Relaxed surfaces of NiIr2 (Immm)

Miller indices refer to the conventional cell with roughly a = 2.7 Å, b = 3.7 Å, c = 7.9 Å. A slab's termination, or an adsorbate's site, needn't be the most stable one. Unless it was free, the lattice is the bulk crystal's, which may come from another functional.

A (110) slab (14 Ir and 7 Ni atoms), relaxed in r2SCAN:
21
Lattice="4.5415 0 0 -2.2405 3.9504 0 0 0 27.3994" pbc="T T F"
Ni 0.009 0.015 7.182
Ir 2.275 1.341 7.213
Ir 0.044 2.641 7.213
Ir 3.085 0.054 9.338
Ir -1.475 2.71 9.338
Ni 0.801 1.375 9.377
Ir 1.575 0.12 11.513
Ir -0.673 1.429 11.513
Ni 1.605 2.755 11.518
Ni 0.112 0.192 13.7
Ir 2.379 1.517 13.7
Ir 0.146 2.818 13.7
Ir 3.19 0.265 15.887
Ni 0.92 1.58 15.881
Ir -1.344 2.906 15.887
Ni 1.724 2.96 18.023
Ir 1.68 0.331 18.062
Ir -0.541 1.625 18.062
Ni 0.215 0.369 20.218
Ir 2.481 1.694 20.186
Ir 0.249 2.994 20.186

A (013) slab (14 Ir and 7 Ni atoms), relaxed in r2SCAN:
21
Lattice="2.7029 0 0 1.3514 6.7815 0 0 0 27.1407" pbc="T T F"
Ir 2.703 1.523 7.241
Ir 1.351 3.752 7.215
Ni 2.703 6.012 7.196
Ni 1.351 2.248 9.339
Ir 2.703 4.524 9.315
Ir 1.351 6.768 9.266
Ir 1.351 0.716 11.437
Ir 2.703 2.997 11.426
Ni 1.351 5.249 11.439
Ni 2.703 1.472 13.57
Ir 1.351 3.724 13.582
Ir 2.703 6.002 13.559
Ir 1.352 2.228 15.703
Ni 2.703 4.477 15.701
Ir 1.351 6.729 15.714
Ni 1.351 0.696 17.801
Ir 1.352 5.202 17.826
Ir 2.703 2.958 17.874
Ir 2.703 1.421 19.9
Ni 1.352 3.714 19.945
Ir 2.703 5.974 19.926

A (001) slab (16 Ir and 8 Ni atoms), relaxed in r2SCAN:
24
Lattice="2.7029 0 0 0 7.3742 0 0 0 30.0174" pbc="T T F"
Ni 0 0 7.345
Ir 1.351 1.821 8.519
Ir 1.351 5.553 8.519
Ir 0 3.687 9.704
Ir 0 0 9.806
Ni 1.351 1.842 11.127
Ni 1.351 5.532 11.127
Ir 0 0 12.396
Ir 0 3.687 12.354
Ir 1.351 1.845 13.716
Ir 1.351 5.529 13.716
Ni 0 0 15.026
Ni 0 3.687 14.991
Ir 1.351 1.842 16.301
Ir 1.351 5.532 16.301
Ir 0 3.687 17.622
Ir 0 0 17.663
Ni 1.351 1.845 18.891
Ni 1.351 5.529 18.891
Ir 0 3.687 20.211
Ir 0 0 20.313
Ir 1.351 1.866 21.498
Ir 1.351 5.508 21.498
Ni 0 3.687 22.673

A (011) slab (20 Ir and 10 Ni atoms), relaxed in r2SCAN:
30
Lattice="2.7029 0 0 0 8.6716 0 0 0 31.0061" pbc="T T F"
Ni 0 0.083 7.35
Ir 1.351 1.966 8.384
Ir 0 6.284 8.413
Ir 0 3.956 9.284
Ir 1.351 8.269 9.367
Ni 0 1.563 10.545
Ni 1.351 5.903 10.541
Ir 1.351 3.528 11.579
Ir 0 7.863 11.634
Ir 1.351 1.177 12.72
Ir 0 5.51 12.711
Ni 0 3.141 13.811
Ni 1.351 7.471 13.845
Ir 1.351 5.093 14.946
Ir 0 0.759 14.96
Ir 1.351 2.744 16.046
Ir 0 7.082 16.06
Ni 1.351 0.362 17.195
Ni 0 4.703 17.161
Ir 0 2.326 18.287
Ir 1.351 6.664 18.295
Ir 1.351 4.312 19.372
Ir 0 8.647 19.427
Ni 1.351 1.94 20.461
Ni 0 6.272 20.465
Ir 0 3.905 21.639
Ir 1.351 8.219 21.722
Ir 0 1.537 22.622
Ir 1.351 5.89 22.593
Ni 1.351 3.42 23.656
